Relaxed surfaces of CdZn3O4 (P63mc)

Miller indices refer to the conventional cell with roughly a = 6.7 Å, c = 5.3 Å. A slab's termination, or an adsorbate's site, needn't be the most stable one. Unless it was free, the lattice is the bulk crystal's, which may come from another functional.

A (10-10) slab (4 Cd, 16 O and 12 Zn atoms), relaxed in r2SCAN:
32
Lattice="5.3496 0 0 0 6.6501 0 0 0 23.9785" pbc="T T F"
O 0.698 0 7.236
O 0.434 3.325 7.29
Cd 2.526 3.325 7.358
Zn 2.481 0 7.707
Zn 0.015 1.604 8.058
Zn 0.015 5.046 8.058
O 3.399 1.579 8.253
O 3.399 5.071 8.253
O 0.746 1.537 9.971
O 0.746 5.113 9.971
Zn 2.7 1.645 10.138
Zn 2.7 5.005 10.138
Zn 0.037 0 10.947
O 3.411 0 10.935
Cd 0.036 3.325 10.956
O 3.163 3.325 11.07
O 0.488 0 12.908
Cd 2.711 0 13.022
O 0.736 3.325 13.043
Zn 2.712 3.325 13.032
Zn 0.026 1.68 13.84
Zn 0.026 4.97 13.84
O 3.421 1.788 14.008
O 3.421 4.862 14.008
O 0.724 1.746 15.726
O 0.724 4.904 15.726
Zn 2.69 1.721 15.921
Zn 2.69 4.929 15.921
Zn 5.156 3.325 16.271
Cd 5.2 0 16.621
O 3.109 0 16.689
O 3.373 3.325 16.742

A (10-10) slab (4 Cd, 16 O and 12 Zn atoms), relaxed in r2SCAN:
32
Lattice="5.3496 0 0 0 6.6501 0 0 0 24.1065" pbc="T T F"
O 0.73 1.79 7.218
O 0.73 4.86 7.218
Zn 2.528 1.694 7.594
Zn 2.528 4.956 7.594
Cd 0 0 8.064
Zn 0.03 3.325 8.099
O 3.41 3.325 8.073
O 3.16 0 8.281
O 0.462 3.325 10.132
O 0.715 0 10.209
Cd 2.67 3.325 10.206
Zn 2.668 0 10.263
Zn 0.03 1.623 11.061
Zn 0.03 5.027 11.061
O 3.409 1.553 11.187
O 3.409 5.097 11.187
O 0.734 1.553 12.919
O 0.734 5.097 12.919
Zn 2.705 1.623 13.045
Zn 2.705 5.027 13.045
Zn 5.343 0 13.844
O 3.39 0 13.897
Cd 5.345 3.325 13.901
O 3.136 3.325 13.975
O 0.485 0 15.826
Cd 2.675 0 16.043
O 0.735 3.325 16.034
Zn 2.705 3.325 16.008
Zn 5.203 1.694 16.512
Zn 5.203 4.956 16.512
O 3.405 1.79 16.888
O 3.405 4.86 16.888

A (11-20) slab (8 Cd, 32 O and 24 Zn atoms), relaxed in r2SCAN:
64
Lattice="5.3496 0 0 0 11.5182 0 0 0 27.6141" pbc="T T F"
O 3.4 4.76 7.195
O 0.725 6.758 7.195
Zn 5.197 5.131 7.47
Zn 2.523 6.387 7.47
Zn 2.699 3.748 8.702
O 0.72 3.937 8.748
O 3.395 7.581 8.748
Zn 0.024 7.771 8.702
O 3.137 1.891 8.948
O 0.462 9.627 8.948
Cd 5.251 1.963 8.964
Cd 2.576 9.556 8.964
O 3.402 4.867 10.279
O 0.727 6.651 10.279
Zn 0.023 4.828 10.424
Zn 2.698 6.69 10.424
O 0.716 0.901 10.637
Zn 2.689 0.943 10.572
Zn 0.014 10.576 10.572
O 3.391 10.617 10.637
O 0.461 3.831 12.09
Cd 2.689 3.828 12.053
Cd 0.014 7.69 12.053
O 3.135 7.687 12.09
O 3.399 1.783 12.221
Zn 0.016 1.876 12.213
Zn 2.69 9.643 12.213
O 0.724 9.735 12.221
O 0.718 0.904 13.766
Zn 2.69 0.936 13.838
Zn 0.015 4.823 13.777
O 3.393 4.855 13.848
O 0.718 6.663 13.848
Zn 2.69 6.695 13.777
Zn 0.015 10.582 13.838
O 3.393 10.615 13.766
Zn 2.69 3.884 15.401
O 0.724 3.976 15.393
O 3.399 7.543 15.393
Zn 0.016 7.635 15.401
O 3.135 1.928 15.524
O 0.461 9.59 15.524
Cd 0.014 1.931 15.561
Cd 2.689 9.588 15.561
Zn 0.014 4.817 17.042
O 3.391 4.858 16.977
O 0.716 6.66 16.977
Zn 2.689 6.702 17.042
Zn 2.698 0.931 17.19
Zn 0.023 10.587 17.19
O 0.727 0.892 17.335
O 3.402 10.626 17.335
Cd 2.576 3.797 18.65
Cd 5.251 7.722 18.65
O 0.462 3.868 18.667
O 3.137 7.65 18.667
O 3.395 1.822 18.867
Zn 0.024 2.011 18.912
Zn 2.699 9.507 18.912
O 0.72 9.696 18.867
Zn 2.523 0.628 20.144
Zn 5.197 10.89 20.144
O 0.725 0.999 20.419
O 3.4 10.519 20.419

A (21-30) slab (10 Cd, 40 O and 30 Zn atoms), relaxed in r2SCAN:
80
Lattice="5.3496 0 0 0 17.5944 0 0 0 24.5865" pbc="T T F"
O 0.728 3.108 7.174
O 0.736 11.994 7.257
Zn 2.542 2.916 7.524
Zn 2.53 11.666 7.588
O 3.16 1.146 7.73
Cd 5.272 1.234 7.669
O 3.417 10.017 7.65
Zn 5.213 10.447 7.85
O 0.725 6.115 8.19
O 3.401 4.387 8.445
O 0.469 15.12 8.411
Zn 0.03 4.362 8.463
Zn 2.542 6.095 8.545
Cd 2.579 15.042 8.45
O 3.402 13.062 8.646
Zn 0.031 13.254 8.568
Zn 2.694 9.381 9.343
O 0.731 9.573 9.361
Zn 2.691 0.553 9.533
O 0.722 0.554 9.568
Cd 5.349 7.532 9.585
O 3.142 7.492 9.729
Zn 0.02 16.334 9.847
O 3.399 16.36 9.925
O 0.724 12.481 10.334
O 0.456 3.736 10.42
Cd 2.675 3.706 10.476
Zn 2.695 12.522 10.454
O 3.397 10.698 10.689
Zn 0.023 10.706 10.826
Zn 0.024 1.846 10.888
O 3.402 1.729 10.959
O 0.705 6.893 11.591
Zn 2.67 6.887 11.59
O 0.726 15.82 11.626
Zn 2.69 15.735 11.663
Zn 0.023 5.06 11.85
Cd 0.02 13.791 11.917
O 3.14 13.793 11.924
O 3.396 5.098 11.969
O 0.721 1.185 12.617
Zn 2.698 1.223 12.737
O 0.465 10.085 12.662
Cd 2.695 10.087 12.67
Zn 0.015 8.143 12.924
O 3.401 8.058 12.961
O 3.38 16.986 12.995
Zn 5.345 16.991 12.996
O 0.727 4.555 13.628
Zn 2.699 4.437 13.699
Zn 2.698 13.172 13.761
O 0.722 13.18 13.898
Cd 0 2.578 14.11
Zn 0.02 11.356 14.132
O 3.131 2.547 14.167
O 3.399 11.397 14.253
O 0.724 7.518 14.661
Zn 2.695 7.544 14.739
O 0.468 16.386 14.857
O 3.396 5.73 15.018
Cd 2.674 16.346 15.001
Zn 0.016 5.73 15.054
O 3.405 14.305 15.225
Zn 0.019 14.497 15.244
O 0.727 10.816 15.941
Zn 5.217 0.189 16.041
Zn 2.706 10.624 16.018
O 0.726 1.897 16.142
Zn 2.705 1.921 16.123
Cd 5.254 8.837 16.136
O 3.143 8.758 16.175
O 3.4 0.169 16.397
Zn 2.538 13.431 16.737
Cd 2.597 5.05 16.917
O 0.485 5.138 16.857
O 0.742 13.861 16.936
Zn 5.205 12.213 16.999
Zn 5.217 3.368 17.062
O 3.411 11.884 17.33
O 3.403 3.175 17.413
